Relaxed structures: Ba(110) on Ta-ended Ta2N(10−11) (ε-Fe2N structure)

The metal film is strained to fit the substrate, and the learned potential PET-MAD placed it. DFT then relaxed the substrate's upper half and the film's two nearest planes, with the rest of the film rigid.

The strained film alone (32 Ba atoms), relaxed in r2SCAN+rVV10:
32
Lattice="5.2859 4.9132 0 -13.0089 14.7395 0 0 0 33.2341" pbc="T T F"
Ba -1.083 2.987 16.998
Ba 3.135 3.62 16.998
Ba -4.33 6.711 17.001
Ba -0.09 7.29 16.996
Ba -7.611 10.383 16.992
Ba -3.327 10.998 16.985
Ba -10.887 14.061 17.001
Ba -6.6 14.673 16.996
Ba 0.518 1.146 20.477
Ba -2.734 4.835 20.467
Ba 1.54 5.453 20.483
Ba -5.991 8.52 20.467
Ba -1.723 9.128 20.464
Ba -9.241 12.206 20.463
Ba -4.976 12.823 20.463
Ba -8.227 16.513 20.474
Ba -1.105 2.995 24.058
Ba 3.164 3.61 24.058
Ba -4.357 6.68 24.058
Ba -0.088 7.294 24.058
Ba -7.609 10.365 24.058
Ba -3.34 10.979 24.058
Ba -10.861 14.05 24.058
Ba -6.592 14.664 24.058
Ba 0.521 1.153 27.599
Ba -2.731 4.838 27.599
Ba 1.538 5.452 27.599
Ba -5.983 8.523 27.599
Ba -1.714 9.137 27.599
Ba -9.235 12.208 27.599
Ba -4.966 12.822 27.599
Ba -8.218 16.507 27.599

The substrate's slab alone (36 N and 72 Ta atoms), relaxed in r2SCAN+rVV10:
108
Lattice="5.2859 4.9132 0 -13.0089 14.7395 0 0 0 33.2341" pbc="T T F"
N 0.75 6.242 5.5
N -8.397 11.155 5.5
N -1.181 11.155 5.5
N -10.328 16.068 5.5
Ta -4.422 5.923 5.64
Ta 2.795 5.923 5.64
Ta -6.352 10.836 5.64
Ta -8.283 15.749 5.64
Ta 0.628 1.229 5.957
N -2.792 4.616 6.042
N 4.425 4.616 6.042
Ta -1.303 6.143 5.957
N -4.723 9.529 6.042
Ta -3.233 11.056 5.957
N -6.653 14.442 6.042
Ta -5.164 15.969 5.957
Ta 2.87 3.144 6.505
Ta -6.277 8.058 6.505
Ta 0.939 8.058 6.505
Ta -8.208 12.971 6.505
N 0.734 3.155 6.614
N -1.196 8.068 6.614
N -10.344 12.981 6.614
N -3.127 12.981 6.614
Ta -1.4 3.26 6.89
Ta -3.331 8.173 6.89
Ta -5.261 13.086 6.89
Ta -7.192 17.999 6.89
Ta 0.833 5.086 7.452
Ta -8.315 9.999 7.452
Ta -1.098 9.999 7.452
Ta -10.245 14.912 7.452
Ta -3.265 5.369 8.083
Ta 3.951 5.369 8.083
Ta -5.196 10.282 8.083
Ta -7.127 15.195 8.083
Ta 0.946 2.275 8.646
Ta -0.985 7.188 8.646
Ta -10.132 12.102 8.646
Ta -2.916 12.102 8.646
N -1.193 2.412 8.883
N -3.124 7.325 8.883
N -5.054 12.238 8.883
N -6.985 17.151 8.883
Ta -5.249 7.405 9.107
Ta 1.968 7.405 9.107
Ta -7.18 12.318 9.107
Ta -9.111 17.231 9.107
N 0.506 5.871 9.438
N -8.641 10.784 9.438
N -1.424 10.784 9.438
N -10.572 15.697 9.438
Ta -0.965 4.348 9.728
Ta -2.895 9.261 9.728
Ta -12.043 14.174 9.728
Ta -4.826 14.174 9.728
N -3.102 4.453 9.996
N 4.115 4.453 9.996
N -5.033 9.366 9.996
N -6.963 14.279 9.996
Ta 1.96 4.552 10.254
Ta -7.187 9.465 10.254
Ta 0.03 9.465 10.254
Ta -9.118 14.378 10.254
Ta -0.97 1.519 10.885
Ta -2.901 6.432 10.885
Ta -4.832 11.345 10.885
Ta -6.763 16.259 10.885
Ta 0.061 6.652 11.349
Ta -9.086 11.566 11.349
Ta -1.87 11.566 11.349
Ta -11.017 16.479 11.349
Ta -2.893 3.59 11.917
Ta -4.823 8.503 11.917
Ta -6.754 13.416 11.917
Ta -8.685 18.329 11.917
N 2.179 3.701 12.209
N -6.969 8.615 12.209
N 0.248 8.615 12.209
N -8.899 13.528 12.209
Ta 0.037 3.815 12.582
Ta -1.894 8.729 12.582
Ta -11.041 13.642 12.582
Ta -3.824 13.642 12.582
N -1.418 2.256 12.877
N -3.349 7.17 12.877
N -5.28 12.083 12.877
N -7.211 16.996 12.877
Ta -4.84 5.695 13.055
Ta 2.376 5.695 13.055
Ta -6.771 10.608 13.055
Ta -8.702 15.521 13.055
N 0.281 5.758 13.413
N -8.866 10.671 13.413
N -1.649 10.671 13.413
N -10.797 15.584 13.413
Ta 0.149 0.962 13.545
Ta -1.782 5.875 13.545
Ta -3.713 10.789 13.545
Ta -5.643 15.702 13.545
Ta 2.457 2.78 14.043
Ta -6.691 7.693 14.043
Ta 0.526 7.693 14.043
Ta -8.622 12.607 14.043
Ta -2.147 3.29 14.545
Ta -4.078 8.203 14.545
Ta -6.009 13.117 14.545
Ta -7.939 18.03 14.545

The strained film alone (32 Ba atoms), relaxed in r2SCAN+rVV10:
32
Lattice="5.2859 4.9132 0 -13.0089 14.7395 0 0 0 33.2341" pbc="T T F"
Ba -1.028 2.987 16.545
Ba 3.242 3.601 16.545
Ba -4.28 6.671 16.545
Ba -0.011 7.286 16.545
Ba -7.532 10.356 16.545
Ba -3.263 10.97 16.545
Ba -10.784 14.041 16.545
Ba -6.515 14.655 16.545
Ba 0.617 1.162 20.038
Ba -2.635 4.847 20.038
Ba 1.634 5.461 20.038
Ba -5.887 8.531 20.038
Ba -1.618 9.146 20.038
Ba -9.139 12.216 20.038
Ba -4.87 12.831 20.038
Ba -8.122 16.515 20.038
Ba -1.013 3.008 23.616
Ba 3.256 3.622 23.616
Ba -4.265 6.693 23.616
Ba 0.004 7.307 23.616
Ba -7.517 10.378 23.616
Ba -3.248 10.992 23.616
Ba -10.77 14.063 23.616
Ba -6.5 14.677 23.616
Ba 0.613 1.165 27.158
Ba -2.639 4.85 27.158
Ba 1.63 5.464 27.158
Ba -5.891 8.535 27.158
Ba -1.622 9.149 27.158
Ba -9.143 12.22 27.158
Ba -4.874 12.834 27.158
Ba -8.127 16.519 27.158
